Relaxed structures from a DFT study of these cases:
- Ru in place of one Si atom in the top plane of the Si-terminated TaSi2(10-12) surface
- Ru in place of one Si atom 0.4 Å below the Si-terminated TaSi2(10-12) surface
- Ru in place of one Si atom 1.9 Å below the Si-terminated TaSi2(10-12) surface
- Ru in place of one Si atom 4.2 Å below the Si-terminated TaSi2(10-12) surface

They can include metastable forms, forms that only their symmetry keeps from distorting, and reference structures, such as a clean host or a free molecule. Many lattices were held, and may come from another functional. Learned potentials proposed many of the starting structures, and made any amorphous part.

A slab (1 Ru, 51 Si and 24 Ta atoms), relaxed in rev-vdW-DF2 with the first 24 atoms held:
76
Lattice="9.6002 0 0 0 10.607 0 0 0 23.9" pbc="T T F"
Si 1.147 6.573 5.538
Si 5.947 6.573 5.538
Si 3.547 10.157 5.5
Si 8.347 10.157 5.5
Si 2.4 2.47 5.988
Si 7.2 2.47 5.988
Si 3.654 5.536 6.361
Si 8.454 5.536 6.361
Ta 1.2 9.047 6.38
Ta 6 9.047 6.38
Ta 0 1.433 6.81
Ta 4.8 1.433 6.81
Ta 1.2 4.425 7.24
Ta 6 4.425 7.24
Si 3.654 7.937 7.259
Si 8.454 7.937 7.259
Si 2.4 0.395 7.632
Si 7.2 0.395 7.632
Si 3.547 3.315 8.12
Si 8.347 3.315 8.12
Si 1.147 6.899 8.082
Si 5.947 6.899 8.082
Si 0 9.819 8.569
Si 4.8 9.819 8.569
Si 1.259 2.26 8.92
Si 6.056 2.265 8.924
Ta 3.588 5.789 8.983
Ta 8.389 5.786 8.975
Ta 2.39 8.768 9.413
Ta 7.193 8.771 9.415
Ta 3.599 1.163 9.822
Ta 8.394 1.16 9.841
Si 1.245 4.665 9.83
Si 6.044 4.674 9.821
Si 4.793 7.751 10.216
Si 9.593 7.756 10.218
Si 1.131 0.043 10.735
Si 5.934 0.046 10.728
Si 3.56 3.648 10.686
Si 8.347 3.657 10.676
Si 7.18 6.581 11.148
Si 2.376 6.58 11.16
Ta 1.235 2.523 11.536
Ta 6.014 2.533 11.546
Si 3.644 9.634 11.551
Si 8.447 9.634 11.582
Ta 4.797 5.572 11.96
Ta 9.597 5.573 11.98
Si 3.666 1.423 12.416
Si 8.445 1.439 12.437
Ta 1.176 8.526 12.428
Ta 5.965 8.506 12.425
Si 2.392 4.54 12.773
Si 7.162 4.525 12.769
Si 3.514 7.399 13.294
Si 8.339 7.434 13.293
Si 1.187 0.358 13.406
Si 5.964 0.352 13.377
Si 9.553 3.368 13.568
Si 4.818 3.272 13.785
Ta 3.572 9.867 14.124
Ta 8.377 9.919 14.177
Si 5.97 6.418 14.313
Si 1.178 6.274 14.394
Ta 7.198 2.332 14.496
Ta 2.397 2.373 14.467
Ta 3.593 5.22 14.917
Ta 8.365 5.222 14.908
Si 1.224 8.81 15.059
Si 6 8.889 15.075
Si 4.828 1.302 15.352
Si 9.571 1.21 15.554
Si 5.932 4.34 15.736
Si 3.916 7.655 15.706
Si 8.606 7.676 15.708
Ru 0.569 3.483 15.798

A slab (1 Ru, 51 Si and 24 Ta atoms), relaxed in rev-vdW-DF2 with the first 24 atoms held:
76
Lattice="9.6002 0 0 0 10.607 0 0 0 23.9" pbc="T T F"
Si 1.147 6.573 5.538
Si 5.947 6.573 5.538
Si 3.547 10.157 5.5
Si 8.347 10.157 5.5
Si 2.4 2.47 5.988
Si 7.2 2.47 5.988
Si 3.654 5.536 6.361
Si 8.454 5.536 6.361
Ta 1.2 9.047 6.38
Ta 6 9.047 6.38
Ta 0 1.433 6.81
Ta 4.8 1.433 6.81
Ta 1.2 4.425 7.24
Ta 6 4.425 7.24
Si 3.654 7.937 7.259
Si 8.454 7.937 7.259
Si 2.4 0.395 7.632
Si 7.2 0.395 7.632
Si 3.547 3.315 8.12
Si 8.347 3.315 8.12
Si 1.147 6.899 8.082
Si 5.947 6.899 8.082
Si 0 9.819 8.569
Si 4.8 9.819 8.569
Si 1.252 2.266 8.934
Si 6.052 2.267 8.928
Ta 3.589 5.791 8.979
Ta 8.388 5.791 8.979
Ta 2.39 8.769 9.411
Ta 7.19 8.768 9.409
Ta 3.594 1.161 9.824
Ta 8.399 1.163 9.824
Si 1.248 4.673 9.823
Si 6.038 4.676 9.829
Si 0.003 7.746 10.237
Si 4.789 7.753 10.22
Si 1.137 0.047 10.719
Si 5.927 0.052 10.714
Si 3.553 3.654 10.694
Si 8.35 3.652 10.689
Si 2.374 6.589 11.156
Si 7.178 6.574 11.156
Ta 6.001 2.542 11.541
Si 8.45 9.637 11.548
Ta 1.198 2.539 11.572
Si 3.646 9.64 11.557
Ta 0.008 5.561 11.952
Ta 4.806 5.562 11.989
Si 3.676 1.441 12.419
Si 8.428 1.451 12.389
Ta 5.982 8.523 12.407
Ta 1.175 8.538 12.466
Si 2.38 4.521 12.783
Si 7.197 4.5 12.793
Si 1.154 0.402 13.313
Si 5.936 0.371 13.322
Si 3.508 7.427 13.301
Si 8.328 7.407 13.269
Si 4.827 3.26 13.816
Si 0.013 3.174 13.883
Ta 3.549 9.898 14.141
Ta 8.338 9.941 14.124
Si 1.205 6.358 14.251
Si 6.002 6.421 14.301
Ta 2.421 2.313 14.457
Ta 7.233 2.266 14.517
Ta 3.619 5.237 14.912
Ta 8.431 5.232 14.917
Si 6.019 8.916 15.058
Si 1.15 9.341 15.242
Si 4.876 1.27 15.36
Ru 0.132 1.033 15.451
Si 8.91 7.701 15.611
Si 1.201 4.331 15.734
Si 6.008 4.344 15.706
Si 3.961 7.675 15.689

A slab (1 Ru, 51 Si and 24 Ta atoms), relaxed in rev-vdW-DF2 with the first 24 atoms held:
76
Lattice="9.6002 0 0 0 10.607 0 0 0 23.9" pbc="T T F"
Si 1.147 6.573 5.538
Si 5.947 6.573 5.538
Si 3.547 10.157 5.5
Si 8.347 10.157 5.5
Si 2.4 2.47 5.988
Si 7.2 2.47 5.988
Si 3.654 5.536 6.361
Si 8.454 5.536 6.361
Ta 1.2 9.047 6.38
Ta 6 9.047 6.38
Ta 0 1.433 6.81
Ta 4.8 1.433 6.81
Ta 1.2 4.425 7.24
Ta 6 4.425 7.24
Si 3.654 7.937 7.259
Si 8.454 7.937 7.259
Si 2.4 0.395 7.632
Si 7.2 0.395 7.632
Si 3.547 3.315 8.12
Si 8.347 3.315 8.12
Si 1.147 6.899 8.082
Si 5.947 6.899 8.082
Si 0 9.819 8.569
Si 4.8 9.819 8.569
Si 1.252 2.259 8.921
Si 6.051 2.265 8.932
Ta 3.593 5.785 8.98
Ta 8.382 5.788 8.974
Ta 2.391 8.769 9.415
Ta 7.188 8.767 9.407
Ta 3.599 1.162 9.828
Ta 8.405 1.166 9.827
Si 1.242 4.67 9.834
Si 6.039 4.673 9.828
Si 9.591 7.741 10.219
Si 4.792 7.752 10.215
Si 1.134 0.052 10.718
Si 5.94 0.058 10.715
Si 3.533 3.653 10.708
Si 8.361 3.652 10.683
Si 2.394 6.564 11.165
Si 7.182 6.575 11.16
Ta 1.208 2.524 11.514
Si 8.453 9.647 11.547
Ta 5.988 2.548 11.554
Si 3.655 9.651 11.552
Ta 0.006 5.575 11.983
Ta 4.808 5.553 11.987
Si 3.648 1.46 12.442
Si 8.476 1.464 12.411
Ta 1.19 8.524 12.403
Ta 5.985 8.522 12.401
Si 2.316 4.526 12.835
Si 7.248 4.48 12.797
Si 1.187 0.355 13.329
Si 5.97 0.362 13.334
Si 3.546 7.426 13.285
Si 8.328 7.414 13.304
Si 4.807 3.292 13.804
Ru 0.029 3.315 13.869
Ta 3.581 9.891 14.132
Ta 8.359 9.889 14.116
Si 6 6.44 14.302
Si 1.204 6.473 14.311
Ta 7.242 2.319 14.479
Ta 2.368 2.351 14.535
Ta 3.618 5.263 14.936
Ta 8.425 5.3 14.972
Si 1.231 8.914 15.051
Si 6.025 8.923 15.052
Si 0.081 1.234 15.327
Si 4.856 1.282 15.35
Si 5.992 4.383 15.721
Si 3.983 7.693 15.698
Si 8.746 7.756 15.735
Si 1.197 4.478 15.792

A slab (1 Ru, 51 Si and 24 Ta atoms), relaxed in rev-vdW-DF2 with the first 24 atoms held:
76
Lattice="9.6002 0 0 0 10.607 0 0 0 23.9" pbc="T T F"
Si 1.147 6.573 5.538
Si 5.947 6.573 5.538
Si 3.547 10.157 5.5
Si 8.347 10.157 5.5
Si 2.4 2.47 5.988
Si 7.2 2.47 5.988
Si 3.654 5.536 6.361
Si 8.454 5.536 6.361
Ta 1.2 9.047 6.38
Ta 6 9.047 6.38
Ta 0 1.433 6.81
Ta 4.8 1.433 6.81
Ta 1.2 4.425 7.24
Ta 6 4.425 7.24
Si 3.654 7.937 7.259
Si 8.454 7.937 7.259
Si 2.4 0.395 7.632
Si 7.2 0.395 7.632
Si 3.547 3.315 8.12
Si 8.347 3.315 8.12
Si 1.147 6.899 8.082
Si 5.947 6.899 8.082
Si 0 9.819 8.569
Si 4.8 9.819 8.569
Si 1.259 2.265 8.933
Si 6.043 2.262 8.934
Ta 3.581 5.79 8.973
Ta 8.386 5.787 8.974
Ta 2.387 8.785 9.411
Ta 7.185 8.757 9.391
Ta 3.599 1.166 9.823
Ta 8.388 1.152 9.829
Si 1.227 4.682 9.819
Si 6.038 4.677 9.826
Si 4.785 7.754 10.217
Si 9.543 7.805 10.223
Si 1.068 0.052 10.718
Si 8.336 3.645 10.688
Si 3.541 3.658 10.684
Si 6.019 0.053 10.764
Si 2.367 6.578 11.141
Si 7.163 6.586 11.129
Ta 5.981 2.56 11.547
Si 3.646 9.66 11.549
Ta 1.204 2.546 11.552
Ru 8.44 9.672 11.774
Ta 4.776 5.565 11.977
Ta 9.589 5.559 11.973
Si 3.649 1.45 12.423
Si 8.416 1.44 12.445
Ta 1.166 8.515 12.403
Ta 5.954 8.513 12.418
Si 2.371 4.528 12.781
Si 7.163 4.521 12.782
Si 8.3 7.475 13.213
Si 3.504 7.42 13.296
Si 1.143 0.371 13.372
Si 5.979 0.372 13.381
Si 4.788 3.296 13.797
Si 9.584 3.298 13.779
Ta 3.539 9.891 14.119
Si 1.179 6.451 14.307
Si 5.968 6.461 14.314
Ta 8.332 9.941 14.346
Ta 2.388 2.344 14.477
Ta 7.176 2.357 14.51
Ta 3.581 5.273 14.918
Ta 8.386 5.273 14.896
Si 1.183 8.915 15.066
Si 5.946 8.926 15.076
Si 0.055 1.345 15.348
Si 4.836 1.295 15.34
Si 8.621 7.692 15.638
Si 1.166 4.368 15.686
Si 5.951 4.382 15.7
Si 3.877 7.709 15.707
